Relaxed structures from a DFT study of Se on Ge's site in free-standing monolayer GeSe (puckered)

They can include metastable forms and reference structures, such as a clean host or a free molecule. Learned potentials proposed many of the starting structures, and made any amorphous part.

A slab (Ge49Se51, charge -1, net moment 1 μB), relaxed in HSE06:
100
Lattice="18.9911 0 0 0 23.0254 0 0 0 19" pbc="T T F"
Se 1.912 3.34 7.831
Ge 4.026 4.766 8.242
Ge 18.778 4.753 8.251
Ge 7.621 22.817 8.318
Ge 15.177 22.814 8.349
Ge 7.562 4.504 8.383
Ge 15.253 4.5 8.401
Ge 11.407 4.591 8.371
Ge 3.816 9.28 8.444
Ge 18.98 9.281 8.45
Se 5.765 21.101 8.422
Ge 11.407 22.873 8.378
Se 9.513 2.847 8.47
Se 13.298 2.847 8.481
Se 1.902 7.546 8.481
Se 5.729 7.568 8.53
Se 17.071 7.569 8.541
Ge 11.403 9.238 8.471
Ge 7.63 9.289 8.489
Ge 15.171 9.289 8.494
Ge 0.007 13.846 8.542
Ge 3.797 13.841 8.533
Ge 7.591 13.833 8.534
Ge 15.203 13.845 8.55
Ge 11.393 18.259 8.467
Ge 7.6 18.4 8.524
Ge 15.184 18.383 8.538
Ge 3.806 18.45 8.544
Se 9.546 21.136 8.531
Se 17.026 21.095 8.485
Se 5.642 2.79 8.552
Se 17.165 2.781 8.584
Se 9.498 7.518 8.552
Se 13.306 7.516 8.558
Se 1.901 12.107 8.623
Se 5.684 12.096 8.618
Se 9.487 12.106 8.621
Se 13.306 12.117 8.628
Se 17.109 12.104 8.628
Ge 11.394 13.86 8.566
Se 13.298 16.549 8.591
Se 9.481 16.562 8.595
Se 5.68 16.687 8.629
Se 17.114 16.677 8.64
Ge 18.981 18.448 8.562
Se 13.257 21.129 8.551
Se 1.888 21.238 8.604
Ge 0.049 0.015 8.709
Ge 3.7 0.039 8.677
Se 1.9 16.71 8.659
Se 1.905 1.874 9.687
Se 0.038 5.156 10.697
Se 3.778 5.155 10.69
Se 7.662 0.475 10.767
Se 11.399 0.528 10.809
Se 15.132 0.48 10.793
Se 7.586 5.146 10.818
Se 15.216 5.149 10.834
Se 11.4 5.15 10.827
Ge 9.503 2.234 10.913
Ge 13.294 2.238 10.924
Ge 1.908 6.893 10.902
Se 0.012 9.766 10.919
Se 3.796 9.762 10.913
Se 11.398 9.787 10.931
Se 11.387 18.851 10.921
Ge 5.695 20.801 10.874
Ge 17.084 20.785 10.948
Ge 5.697 2.079 11.027
Ge 5.677 6.864 10.955
Ge 9.488 6.866 10.982
Ge 13.311 6.867 10.989
Ge 17.128 6.864 10.965
Se 7.6 9.784 10.952
Se 15.195 9.789 10.955
Se 11.389 14.349 11.022
Se 0.015 14.392 10.997
Se 3.793 14.391 10.988
Se 7.567 14.366 10.991
Se 15.221 14.374 11.007
Se 7.634 18.924 10.969
Se 15.139 18.875 10.98
Se 3.823 19.041 10.986
Se 18.977 19.03 11.007
Ge 9.525 20.608 11.008
Ge 13.271 20.582 11.026
Se 4.032 0.156 11.132
Ge 17.113 2.066 11.066
Ge 1.905 11.496 11.064
Ge 5.69 11.501 11.061
Ge 9.504 11.524 11.065
Ge 13.29 11.526 11.07
Ge 17.107 11.506 11.069
Ge 1.905 16.135 11.098
Ge 5.695 16.126 11.081
Ge 9.481 16.099 11.059
Ge 13.302 16.106 11.059
Ge 17.1 16.128 11.093
Ge 1.896 20.762 11.061
Se 18.772 0.144 11.169

A slab (Ge49Se51, charge -2), relaxed in HSE06:
100
Lattice="18.9911 0 0 0 23.0254 0 0 0 19" pbc="T T F"
Se 1.898 3.33 7.741
Ge 4.053 4.725 8.153
Ge 18.735 4.722 8.156
Ge 11.395 4.57 8.34
Ge 7.559 4.46 8.362
Ge 15.231 4.459 8.365
Se 1.899 7.539 8.378
Se 5.73 7.568 8.439
Se 17.06 7.567 8.441
Ge 3.814 9.274 8.36
Ge 7.619 9.311 8.414
Ge 11.395 9.272 8.395
Ge 15.171 9.311 8.415
Ge 18.975 9.274 8.36
Ge 7.653 22.732 8.415
Ge 15.136 22.736 8.417
Se 9.52 2.824 8.494
Se 13.27 2.824 8.496
Se 9.492 7.546 8.473
Se 13.297 7.546 8.474
Se 1.899 12.096 8.547
Se 5.656 12.109 8.548
Se 9.459 12.122 8.522
Se 13.331 12.121 8.523
Se 17.134 12.108 8.549
Ge 0.021 13.854 8.506
Ge 3.777 13.854 8.505
Ge 7.57 13.856 8.504
Ge 11.395 13.892 8.532
Ge 15.22 13.855 8.504
Se 9.483 16.476 8.544
Se 13.308 16.477 8.545
Ge 11.395 18.172 8.497
Ge 11.395 22.763 8.498
Se 5.648 2.753 8.571
Se 17.141 2.751 8.576
Se 5.638 16.694 8.644
Se 17.152 16.694 8.645
Ge 7.59 18.376 8.618
Ge 15.199 18.375 8.618
Se 5.807 21.062 8.598
Se 16.985 21.07 8.599
Se 1.898 16.784 8.731
Ge 3.809 18.524 8.665
Ge 18.98 18.524 8.665
Se 9.551 21.042 8.701
Se 13.24 21.043 8.701
Se 1.898 21.269 8.706
Ge 0.121 0.12 8.817
Ge 3.68 0.117 8.81
Se 1.909 1.947 9.64
Se 0.028 5.158 10.593
Se 3.771 5.159 10.591
Se 7.7 0.5 10.835
Se 15.087 0.5 10.839
Se 7.586 5.183 10.773
Se 11.394 5.206 10.776
Se 15.203 5.183 10.776
Ge 1.899 6.888 10.796
Se 0.011 9.744 10.829
Se 3.788 9.744 10.829
Se 11.395 9.827 10.846
Se 11.394 0.53 10.895
Ge 5.658 6.879 10.862
Ge 9.478 6.914 10.906
Ge 13.31 6.914 10.907
Ge 17.132 6.878 10.864
Se 7.588 9.797 10.871
Se 15.202 9.796 10.872
Ge 9.519 2.253 10.95
Ge 13.268 2.253 10.952
Ge 1.9 11.476 10.979
Ge 5.672 11.498 10.982
Ge 17.118 11.498 10.983
Ge 9.494 11.564 10.962
Ge 13.296 11.564 10.962
Se 7.539 14.334 10.966
Se 11.396 14.262 10.984
Se 15.251 14.333 10.967
Se 0.029 14.355 10.966
Se 3.77 14.355 10.965
Ge 9.471 16.065 11.012
Ge 13.319 16.064 11.013
Se 11.395 18.676 10.98
Ge 5.702 2.046 11.08
Ge 17.085 2.046 11.086
Ge 1.899 16.104 11.133
Ge 5.679 16.103 11.076
Ge 17.111 16.102 11.077
Se 7.674 18.669 11.067
Se 15.117 18.671 11.066
Se 3.829 19.063 11.111
Se 18.96 19.065 11.111
Ge 5.719 20.855 11.067
Ge 17.072 20.859 11.068
Ge 9.505 20.383 11.157
Ge 13.286 20.384 11.157
Ge 1.899 20.778 11.154
Se 4.086 0.088 11.253
Se 18.704 0.09 11.259

A slab (Ge49Se51, charge -2), relaxed in HSE06:
100
Lattice="18.9911 0 0 0 23.0254 0 0 0 19" pbc="T T F"
Se 1.896 3.365 7.737
Ge 18.733 4.748 8.153
Ge 4.053 4.764 8.15
Ge 7.561 4.489 8.35
Ge 11.396 4.595 8.328
Ge 3.816 9.303 8.348
Ge 15.233 4.483 8.356
Se 1.898 7.571 8.365
Se 5.733 7.597 8.426
Se 17.06 7.598 8.433
Ge 7.623 9.339 8.401
Ge 11.397 9.298 8.38
Ge 15.171 9.34 8.405
Ge 18.973 9.305 8.352
Ge 7.647 22.756 8.401
Ge 15.142 22.763 8.401
Se 9.519 2.85 8.482
Se 13.271 2.849 8.486
Se 9.495 7.574 8.461
Se 13.299 7.574 8.463
Se 1.9 12.127 8.54
Se 5.657 12.14 8.537
Se 17.134 12.14 8.538
Se 9.461 12.154 8.51
Se 13.332 12.154 8.512
Ge 0.022 13.885 8.501
Ge 3.778 13.885 8.499
Ge 7.571 13.888 8.494
Ge 11.397 13.923 8.522
Ge 15.221 13.888 8.496
Se 9.482 16.507 8.53
Se 13.31 16.509 8.528
Ge 11.395 18.204 8.483
Ge 11.396 22.789 8.477
Se 5.643 2.79 8.561
Se 17.142 2.775 8.574
Se 5.639 16.72 8.633
Se 17.153 16.721 8.637
Ge 7.588 18.405 8.601
Ge 15.203 18.404 8.603
Se 5.811 21.076 8.59
Se 16.995 21.108 8.588
Se 1.898 16.805 8.722
Ge 3.806 18.545 8.653
Ge 18.983 18.55 8.654
Se 9.549 21.069 8.682
Se 13.242 21.069 8.681
Se 1.898 21.298 8.702
Ge 3.693 0.135 8.792
Ge 0.137 0.162 8.824
Se 1.943 1.979 9.635
Se 0.029 5.192 10.588
Se 3.772 5.198 10.588
Se 7.697 0.527 10.821
Se 15.084 0.519 10.825
Se 7.589 5.213 10.761
Se 11.395 5.232 10.764
Se 15.203 5.211 10.765
Ge 1.898 6.925 10.785
Se 0.011 9.775 10.821
Se 3.791 9.771 10.818
Se 11.396 9.855 10.831
Se 11.393 0.55 10.876
Ge 9.52 2.275 10.937
Ge 13.267 2.274 10.942
Ge 5.665 6.913 10.853
Ge 9.482 6.942 10.894
Ge 13.31 6.941 10.896
Ge 17.128 6.908 10.857
Se 7.592 9.826 10.858
Se 15.2 9.827 10.861
Ge 9.497 11.592 10.949
Ge 1.902 11.503 10.972
Ge 5.674 11.527 10.97
Ge 17.117 11.529 10.972
Ge 13.295 11.593 10.951
Se 11.399 14.295 10.974
Se 0.029 14.381 10.962
Se 3.773 14.383 10.96
Se 7.541 14.362 10.957
Se 15.251 14.364 10.959
Ge 9.473 16.095 10.998
Ge 13.32 16.098 10.997
Se 11.395 18.708 10.965
Se 15.117 18.705 11.049
Ge 5.698 2.074 11.069
Ge 17.08 2.067 11.085
Ge 1.9 16.131 11.126
Ge 5.681 16.131 11.066
Ge 17.113 16.131 11.07
Se 7.677 18.699 11.051
Se 3.833 19.081 11.099
Se 18.961 19.093 11.099
Ge 9.507 20.416 11.139
Ge 13.287 20.417 11.138
Ge 1.905 20.803 11.147
Ge 5.724 20.869 11.057
Ge 17.077 20.894 11.057
Se 4.086 0.114 11.236
Se 18.709 0.119 11.263

A slab (Ge49Se51, charge +2), relaxed in rev-vdW-DF2:
100
Lattice="19.7983 0 0 0 21.4263 0 0 0 19" pbc="T T F"
Se 17.799 19.763 7.912
Ge 0.027 17.053 8.074
Se 5.911 19.72 8.149
Ge 7.895 0.106 8.216
Ge 11.791 0.105 8.229
Ge 15.692 0.139 8.183
Se 5.925 2.63 8.174
Se 9.873 2.602 8.179
Se 13.819 2.608 8.18
Ge 7.906 4.384 8.249
Ge 4.013 4.468 8.227
Se 5.965 6.912 8.241
Se 9.894 6.872 8.245
Se 1.974 11.117 8.247
Se 1.989 15.348 8.162
Se 5.946 15.396 8.222
Se 17.772 15.413 8.211
Ge 3.967 17.135 8.205
Ge 15.822 17.216 8.247
Se 1.935 19.706 8.248
Se 9.839 19.751 8.199
Se 13.801 19.761 8.166
Ge 3.957 21.395 8.156
Se 17.849 2.526 8.323
Se 2.051 2.652 8.256
Ge 15.841 4.317 8.325
Ge 11.838 4.386 8.258
Ge 19.724 4.373 8.332
Se 13.883 6.801 8.286
Se 17.851 6.786 8.303
Se 1.977 6.887 8.255
Ge 11.9 8.594 8.331
Ge 15.853 8.555 8.331
Ge 19.792 8.611 8.31
Ge 3.959 8.65 8.293
Ge 7.936 8.664 8.3
Se 5.964 11.142 8.265
Se 9.948 11.141 8.297
Se 13.856 11.098 8.299
Se 17.789 11.111 8.27
Ge 19.775 12.848 8.255
Ge 3.969 12.868 8.277
Ge 7.949 12.897 8.308
Ge 11.911 12.875 8.315
Ge 15.827 12.861 8.29
Se 9.907 15.455 8.287
Se 13.873 15.511 8.341
Ge 7.924 17.169 8.26
Ge 11.857 17.242 8.298
Ge 19.778 0.04 8.592
Ge 17.964 19.112 10.224
Se 1.95 1.812 10.479
Se 0.007 17.52 10.641
Se 3.957 0.383 10.725
Se 7.86 0.49 10.739
Se 15.681 0.458 10.708
Ge 9.837 2.236 10.699
Ge 13.76 2.248 10.708
Ge 5.973 2.32 10.686
Se 3.98 4.761 10.723
Ge 1.979 14.988 10.697
Se 3.955 17.536 10.732
Ge 5.89 19.307 10.662
Ge 9.844 19.402 10.73
Ge 13.724 19.509 10.693
Se 11.825 0.441 10.762
Ge 17.654 2.089 10.824
Se 0.047 4.668 10.82
Se 7.895 4.695 10.789
Se 11.847 4.706 10.79
Ge 13.856 6.426 10.804
Ge 17.854 6.397 10.828
Ge 1.986 6.489 10.769
Ge 5.921 6.508 10.763
Ge 9.883 6.476 10.76
Se 3.967 9.006 10.82
Se 7.938 9.008 10.828
Se 15.845 8.95 10.845
Se 19.796 8.984 10.831
Ge 1.974 10.747 10.777
Ge 9.918 10.736 10.821
Ge 13.874 10.704 10.825
Ge 17.813 10.723 10.8
Ge 5.949 10.757 10.791
Se 3.953 13.28 10.803
Se 7.942 13.296 10.827
Se 11.909 13.318 10.845
Se 15.823 13.28 10.813
Se 19.781 13.272 10.776
Ge 5.948 15.038 10.754
Ge 17.808 15.014 10.752
Ge 9.907 15.057 10.811
Se 7.87 17.619 10.788
Se 11.845 17.674 10.806
Se 15.956 17.834 10.82
Ge 2.021 19.309 10.754
Se 15.859 4.619 10.859
Se 11.889 8.95 10.858
Ge 13.867 15.04 10.852
Se 19.111 21.07 11.088

A slab (Ge49Se51, charge +1, net moment 1 μB), relaxed in rev-vdW-DF2:
100
Lattice="19.7983 0 0 0 21.4263 0 0 0 19" pbc="T T F"
Se 1.981 2.523 7.777
Se 5.917 2.526 8.101
Se 17.841 2.525 8.105
Ge 0.111 4.223 8.058
Ge 3.849 4.225 8.055
Se 1.98 6.834 8.091
Se 5.923 6.836 8.137
Se 9.881 6.832 8.123
Se 13.878 6.831 8.123
Se 17.837 6.834 8.138
Se 1.98 11.156 8.14
Se 5.947 11.15 8.146
Se 17.811 11.151 8.145
Se 9.895 2.583 8.157
Se 13.863 2.583 8.159
Ge 7.903 4.322 8.2
Ge 11.88 4.348 8.212
Ge 15.856 4.321 8.203
Ge 0.008 8.593 8.17
Ge 3.951 8.594 8.17
Ge 7.879 8.597 8.191
Ge 11.88 8.589 8.203
Ge 15.881 8.595 8.19
Se 9.907 11.139 8.165
Se 13.851 11.138 8.165
Ge -0.001 12.909 8.218
Ge 3.961 12.909 8.218
Ge 7.922 12.903 8.223
Ge 11.879 12.901 8.217
Ge 15.836 12.903 8.222
Se 1.979 15.44 8.201
Se 5.937 15.454 8.201
Se 9.892 15.486 8.211
Se 13.865 15.487 8.212
Se 17.82 15.455 8.202
Se 9.88 19.734 8.216
Se 13.876 19.732 8.216
Ge 7.881 0.086 8.276
Ge 11.879 0.058 8.255
Ge 15.875 0.084 8.276
Ge 0.002 17.205 8.275
Ge 3.957 17.205 8.275
Ge 7.914 17.233 8.271
Ge 15.844 17.234 8.273
Ge 11.878 17.25 8.291
Se 1.978 19.777 8.29
Se 5.873 19.8 8.255
Se 17.884 19.799 8.259
Ge 0.082 0.186 8.385
Ge 3.874 0.186 8.383
Ge 5.992 2.342 10.639
Ge 17.761 2.34 10.642
Se 0.069 4.601 10.624
Se 3.892 4.602 10.622
Ge 1.981 6.394 10.61
Ge 5.84 6.398 10.649
Ge 9.887 6.48 10.636
Ge 13.872 6.48 10.637
Ge 9.906 2.233 10.688
Ge 13.851 2.231 10.69
Se 7.875 4.686 10.734
Se 11.879 4.742 10.739
Se 15.884 4.686 10.736
Ge 17.92 6.398 10.65
Se 11.879 8.943 10.731
Se 0.008 8.982 10.7
Se 3.952 8.981 10.701
Se 7.908 8.97 10.716
Se 15.851 8.971 10.716
Ge 1.98 10.743 10.652
Ge 5.925 10.738 10.66
Ge 9.885 10.723 10.675
Ge 13.874 10.723 10.674
Ge 17.833 10.739 10.659
Se 3.966 13.271 10.749
Se 7.928 13.277 10.75
Se 11.879 13.29 10.741
Se 15.829 13.276 10.749
Se 19.792 13.27 10.749
Ge 1.98 15.024 10.715
Ge 5.943 15.033 10.714
Ge 9.902 15.048 10.72
Ge 13.856 15.048 10.721
Ge 17.815 15.033 10.715
Ge 9.899 19.382 10.741
Ge 13.858 19.38 10.741
Se 7.903 0.514 10.789
Se 11.878 0.466 10.77
Se 15.852 0.511 10.79
Se 0 17.571 10.806
Se 3.959 17.571 10.805
Se 7.906 17.614 10.797
Se 11.878 17.621 10.813
Se 15.85 17.613 10.8
Ge 1.979 19.321 10.805
Ge 5.928 19.33 10.762
Ge 17.829 19.329 10.766
Se 0.025 0.457 10.977
Se 3.932 0.458 10.977
Se 1.978 1.903 11.223

A slab (Ge49Se51), relaxed in rev-vdW-DF2:
100
Lattice="19.7983 0 0 0 21.4263 0 0 0 19" pbc="T T F"
Se 2.133 2.894 7.819
Se 5.955 2.661 8.04
Ge 4.09 4.593 8.047
Ge 3.947 21.301 8.048
Se 9.923 2.583 8.118
Ge 7.963 4.369 8.149
Se 1.966 6.933 8.128
Se 6.004 6.977 8.146
Se 5.945 19.662 8.079
Ge 11.894 0.035 8.239
Ge 7.931 0.073 8.155
Se 13.89 2.557 8.196
Ge 11.928 4.334 8.224
Ge 19.755 4.389 8.161
Se 13.895 6.839 8.211
Se 9.94 6.882 8.172
Se 17.823 6.874 8.213
Ge 3.98 8.69 8.236
Se 1.964 11.161 8.225
Se 5.938 11.151 8.207
Se 9.922 11.151 8.222
Se 5.936 15.398 8.23
Se 13.816 15.414 8.243
Se 9.882 19.732 8.174
Se 13.835 19.663 8.233
Se 17.906 2.481 8.321
Ge 15.922 4.252 8.287
Ge 11.924 8.611 8.265
Ge 15.846 8.618 8.29
Ge 7.991 8.7 8.261
Ge 19.777 8.662 8.261
Se 13.868 11.149 8.261
Se 17.797 11.166 8.254
Ge 3.954 12.905 8.289
Ge 7.938 12.893 8.29
Ge 11.906 12.914 8.319
Ge 15.822 12.92 8.33
Ge 19.776 12.919 8.32
Se 1.958 15.407 8.253
Se 9.87 15.406 8.259
Se 17.793 15.413 8.288
Ge 3.937 17.144 8.273
Ge 7.912 17.149 8.262
Ge 11.858 17.163 8.287
Ge 19.758 17.167 8.343
Se 1.947 19.615 8.276
Se 17.792 19.641 8.274
Ge 15.839 21.391 8.29
Ge 15.824 17.197 8.358
Ge 0.031 0.023 8.637
Se 1.914 1.69 9.96
Ge 5.975 2.342 10.547
Se 3.996 0.435 10.558
Ge 9.893 2.225 10.638
Se 3.983 4.756 10.559
Ge 1.998 6.488 10.63
Ge 5.892 19.337 10.602
Se 7.87 0.498 10.658
Se 11.856 0.45 10.748
Ge 13.847 2.189 10.713
Se 0.071 4.684 10.655
Se 7.916 4.716 10.679
Se 11.883 4.7 10.744
Ge 13.896 6.444 10.725
Ge 17.892 6.421 10.724
Ge 5.934 6.509 10.653
Ge 9.917 6.472 10.676
Ge 1.982 10.752 10.738
Ge 5.959 10.752 10.725
Ge 9.935 10.763 10.739
Ge 9.871 19.382 10.699
Se 15.782 0.382 10.809
Se 15.87 4.688 10.788
Se -0.002 8.998 10.789
Se 3.966 8.998 10.764
Se 7.949 9.012 10.782
Se 11.893 8.971 10.791
Se 15.845 8.977 10.81
Ge 13.864 10.73 10.774
Ge 17.814 10.745 10.767
Se 7.912 13.245 10.814
Se 3.961 13.266 10.813
Se 11.863 13.274 10.835
Se 19.791 13.276 10.843
Ge 1.976 15.023 10.77
Ge 5.938 15.014 10.751
Ge 9.894 14.999 10.779
Ge 17.79 15.031 10.803
Ge 13.862 15.079 10.766
Se 3.982 17.539 10.792
Se 7.872 17.643 10.777
Se 11.8 17.581 10.801
Ge 1.967 19.265 10.804
Ge 13.821 19.277 10.761
Ge 17.81 19.333 10.787
Ge 17.79 2.053 10.872
Se 15.811 13.287 10.853
Se 15.74 17.485 10.871
Se 19.79 17.541 10.872
Se 19.53 0.109 11.181

A slab (Ge49Se51, charge -1, net moment 1 μB), relaxed in rev-vdW-DF2:
100
Lattice="19.7983 0 0 0 21.4263 0 0 0 19" pbc="T T F"
Se 1.98 3.133 7.622
Ge 4.175 4.523 8.188
Ge 19.584 4.523 8.187
Se 1.98 7.004 8.262
Se 9.901 6.878 8.441
Se 13.858 6.878 8.44
Se 5.997 6.995 8.368
Se 17.762 6.995 8.367
Se 5.891 2.481 8.481
Se 9.909 2.535 8.464
Se 13.85 2.534 8.463
Se 17.869 2.48 8.48
Ge 7.885 4.23 8.478
Ge 15.874 4.229 8.477
Ge 11.879 4.316 8.506
Ge 3.993 8.734 8.487
Ge 19.765 8.734 8.487
Se 1.98 11.208 8.52
Se 5.938 11.201 8.533
Se 9.895 11.172 8.549
Se 13.863 11.172 8.549
Se 17.82 11.202 8.532
Ge 11.879 8.631 8.553
Ge 7.983 8.721 8.571
Ge 15.776 8.721 8.57
Se 9.905 15.336 8.616
Se 13.851 15.336 8.615
Ge 7.926 21.306 8.628
Ge 15.833 21.303 8.626
Ge 7.951 12.944 8.71
Ge 15.807 12.945 8.709
Ge 3.965 12.975 8.702
Ge 19.793 12.976 8.701
Se 5.932 15.415 8.685
Se 17.826 15.417 8.684
Se 1.98 15.453 8.691
Ge 11.878 17.061 8.749
Se 17.738 19.55 8.675
Se 1.982 19.598 8.725
Se 6.02 19.552 8.678
Se 9.932 19.58 8.672
Se 13.825 19.579 8.671
Ge 11.879 21.357 8.654
Ge 11.879 12.994 8.751
Ge 3.98 17.23 8.828
Ge 7.875 17.222 8.831
Ge 15.883 17.224 8.829
Ge 19.779 17.231 8.827
Ge 0.159 0.124 8.892
Ge 3.807 0.123 8.891
Se 1.978 1.885 9.657
Se 0.048 4.72 10.688
Se 3.912 4.721 10.689
Ge 1.98 6.494 10.739
Ge 5.872 6.467 10.857
Ge 9.864 6.47 10.942
Ge 13.895 6.47 10.941
Ge 17.887 6.466 10.856
Ge 5.916 2.084 11.044
Ge 17.843 2.083 11.043
Ge 9.909 2.222 10.985
Ge 13.85 2.221 10.984
Se 7.882 4.708 10.974
Se 11.88 4.721 11.022
Se 15.877 4.707 10.973
Se 0.003 8.977 11.029
Se 3.956 8.977 11.029
Ge 1.98 10.744 11.018
Ge 5.946 10.742 11.034
Ge 17.812 10.743 11.033
Se 7.964 0.445 11.118
Se 15.795 0.443 11.117
Se 11.879 0.465 11.133
Se 7.922 8.988 11.094
Se 11.879 8.958 11.081
Se 15.836 8.989 11.093
Ge 9.936 10.77 11.058
Ge 13.822 10.77 11.057
Ge 9.86 15.031 11.147
Ge 13.898 15.033 11.145
Se 0.011 13.249 11.229
Se 3.948 13.248 11.229
Se 7.904 13.22 11.238
Se 15.854 13.221 11.237
Ge 1.98 15.034 11.193
Ge 5.955 15.012 11.194
Ge 17.803 15.014 11.192
Ge 9.899 19.172 11.208
Ge 13.859 19.171 11.208
Ge 1.98 19.294 11.243
Ge 5.881 19.44 11.208
Ge 17.877 19.44 11.205
Se 11.879 13.196 11.251
Se 8.025 17.381 11.331
Se 11.878 17.437 11.282
Se 15.732 17.381 11.331
Se 3.979 17.55 11.344
Se 19.779 17.55 11.344
Se 4.171 0.136 11.378
Se 19.587 0.133 11.378

A slab (Ge49Se51, charge -2), relaxed in rev-vdW-DF2:
100
Lattice="19.7983 0 0 0 21.4263 0 0 0 19" pbc="T T F"
Se 1.974 3.129 7.627
Ge 4.176 4.52 8.209
Ge 19.575 4.507 8.206
Se 1.98 6.994 8.303
Se 5.995 6.989 8.388
Se 17.763 6.988 8.394
Se 5.893 2.493 8.493
Se 9.909 2.541 8.49
Se 13.851 2.538 8.494
Se 17.86 2.482 8.506
Ge 7.89 4.237 8.501
Ge 15.872 4.232 8.505
Ge 11.881 4.316 8.532
Se 9.903 6.877 8.455
Se 13.858 6.877 8.457
Ge 11.881 8.627 8.547
Ge 3.989 8.723 8.487
Ge 19.768 8.722 8.49
Se 1.98 11.202 8.5
Se 5.933 11.199 8.511
Se 9.893 11.17 8.52
Se 13.868 11.171 8.522
Se 17.825 11.199 8.513
Ge 7.982 8.712 8.564
Ge 15.781 8.712 8.568
Se 9.902 15.339 8.562
Se 13.858 15.342 8.561
Se 5.923 15.42 8.634
Se 17.836 15.423 8.635
Se 1.98 15.46 8.647
Se 6.023 19.553 8.645
Se 9.935 19.59 8.642
Se 13.823 19.59 8.642
Se 17.746 19.564 8.646
Ge 7.925 21.304 8.611
Ge 15.837 21.305 8.617
Ge 11.88 21.363 8.642
Ge 7.951 12.937 8.653
Ge 15.81 12.939 8.655
Ge 3.964 12.965 8.656
Ge 11.881 12.986 8.684
Ge 19.794 12.965 8.656
Ge 11.88 17.055 8.682
Se 1.981 19.61 8.71
Ge 3.98 17.228 8.776
Ge 7.872 17.219 8.76
Ge 15.889 17.223 8.762
Ge 19.779 17.233 8.777
Ge 0.173 0.137 8.884
Ge 3.809 0.124 8.864
Se 2.008 1.877 9.661
Se 0.045 4.714 10.698
Se 3.917 4.72 10.702
Ge 1.979 6.48 10.785
Ge 5.87 6.465 10.881
Ge 17.891 6.459 10.886
Ge 9.906 2.207 11.011
Ge 13.85 2.204 11.015
Se 7.887 4.725 10.987
Se 11.88 4.735 11.036
Se 15.871 4.724 10.99
Ge 9.865 6.475 10.962
Ge 13.895 6.475 10.964
Se 0.003 8.992 11.022
Se 3.958 8.991 11.02
Ge 1.981 10.747 11
Ge 5.947 10.749 11.013
Ge 17.813 10.749 11.015
Ge 9.935 10.779 11.027
Ge 13.825 10.779 11.029
Se 7.962 0.431 11.102
Se 15.792 0.424 11.11
Se 11.878 0.454 11.123
Ge 5.912 2.07 11.056
Ge 17.841 2.064 11.069
Se 7.924 8.999 11.079
Se 11.879 8.978 11.066
Se 15.836 8.999 11.083
Ge 1.981 15.037 11.142
Ge 5.955 15.013 11.135
Ge 9.864 15.031 11.08
Ge 13.897 15.034 11.08
Ge 17.805 15.016 11.136
Se 7.902 13.228 11.182
Se 11.881 13.2 11.188
Se 15.857 13.231 11.184
Se 0.011 13.256 11.184
Se 3.95 13.255 11.183
Se 11.878 17.428 11.221
Ge 9.901 19.161 11.167
Ge 13.858 19.162 11.167
Ge 1.983 19.285 11.221
Ge 5.888 19.426 11.165
Ge 17.877 19.436 11.168
Se 8.024 17.379 11.269
Se 15.736 17.383 11.269
Se 3.981 17.543 11.297
Se 19.78 17.547 11.298
Se 4.17 0.127 11.356
Se 19.59 0.13 11.373
